Relaxed structures: I4/mcm W2B(001) on I4/mmm Sr4As2O(001)

4 cells of W2B(001) on 5 of Sr4As2O(001), with [100] along [2-10]; the film is strained by −2.4% and −2.4% in the plane and +2.4% along its normal. The learned potential PET-MAD placed the film on the substrate, for up to three pairs of terminations. DFT then relaxed up to 6 Å on each side of the interface, with the rest of the substrate held and the rest of the film rigid, and the same atoms of each slab alone.

The strained slab of I4/mcm W2B(001) alone (40 B and 80 W atoms), relaxed in r2SCAN+rVV10:
120
Lattice="4.8388 9.6777 0 -9.6777 4.8388 0 0 0 24" pbc="T T F"
B -2.483 2.394 6.775
B 1.146 3.604 6.78
B -7.322 4.814 6.775
B -3.693 6.023 6.78
B -0.064 7.233 6.775
B 3.565 8.443 6.78
B -4.903 9.653 6.775
B -1.274 10.862 6.78
W -4.482 2.354 7.583
W -0.484 2.434 7.583
W -2.523 4.393 7.584
W -9.321 4.774 7.583
W -5.323 4.853 7.583
W -0.024 5.234 7.583
W -7.362 6.813 7.584
W -2.063 7.193 7.583
W 1.935 7.272 7.583
W -4.863 7.654 7.583
W -0.104 9.232 7.584
W -6.902 9.613 7.583
W -2.904 9.692 7.583
W 2.395 10.073 7.583
W -4.942 11.651 7.584
W -2.444 12.492 7.583
B 1.145 3.604 8.749
B -3.693 6.023 8.749
B 3.565 8.443 8.749
B -1.274 10.862 8.749
B -2.483 2.394 8.831
B -7.322 4.813 8.831
B -0.064 7.233 8.831
B -4.903 9.652 8.831
W -1.317 0.737 9.984
W -6.156 3.157 9.984
W -0.827 3.561 9.984
W -3.65 4.051 9.985
W 1.102 5.576 9.984
W -5.666 5.98 9.984
W -1.721 6.067 9.985
W -8.489 6.47 9.985
W -3.737 7.995 9.984
W 1.593 8.4 9.984
W -6.56 8.486 9.985
W -1.23 8.89 9.985
W -3.246 10.819 9.984
W 0.698 10.906 9.985
W -6.069 11.309 9.985
W -4.14 13.325 9.984
B -2.484 2.395 11.106
B -7.323 4.814 11.106
B -0.064 7.234 11.106
B -4.903 9.653 11.106
B 1.146 3.603 11.347
B -3.693 6.023 11.347
B 3.565 8.442 11.347
B -1.274 10.862 11.347
W -4.422 2.387 12.416
W -0.546 2.399 12.414
W -2.488 4.332 12.418
W -9.261 4.807 12.416
W -5.385 4.818 12.414
W -0.059 5.295 12.415
W -7.327 6.752 12.418
W -2.002 7.226 12.416
W 1.874 7.238 12.414
W -4.897 7.715 12.415
W -0.069 9.171 12.418
W -6.841 9.646 12.416
W -2.965 9.657 12.414
W 2.361 10.134 12.415
W -4.908 11.591 12.418
W -2.478 12.553 12.415
B 1.147 3.601 13.441
B -3.692 6.021 13.441
B 3.566 8.44 13.441
B -1.273 10.86 13.441
B -2.483 2.391 13.821
B -7.322 4.81 13.821
B -0.064 7.23 13.821
B -4.903 9.649 13.821
W -1.292 0.699 14.846
W -6.13 3.118 14.846
W -0.791 3.585 14.84
W -3.676 4.085 14.843
W 1.128 5.537 14.846
W -5.629 6.004 14.84
W -1.757 6.039 14.845
W -8.515 6.505 14.843
W -3.711 7.957 14.846
W 1.629 8.424 14.84
W -6.596 8.459 14.845
W -1.256 8.924 14.843
W -3.21 10.843 14.84
W 0.662 10.878 14.845
W -6.095 11.343 14.843
W -4.176 13.297 14.845
B -2.483 2.392 15.867
B -7.322 4.811 15.867
B -0.064 7.23 15.867
B -4.903 9.65 15.867
B 1.143 3.6 16.307
B -3.696 6.019 16.307
B 3.562 8.438 16.307
B -1.277 10.858 16.307
W -4.367 2.379 17.206
W -0.596 2.4 17.199
W -2.494 4.273 17.206
W -9.206 4.799 17.206
W -5.435 4.819 17.199
W -0.056 5.346 17.205
W -7.333 6.692 17.206
W -1.948 7.218 17.206
W 1.823 7.238 17.199
W -4.895 7.766 17.205
W -0.075 9.112 17.206
W -6.787 9.638 17.206
W -3.015 9.658 17.199
W 2.364 10.185 17.205
W -4.914 11.531 17.206
W -2.475 12.605 17.205
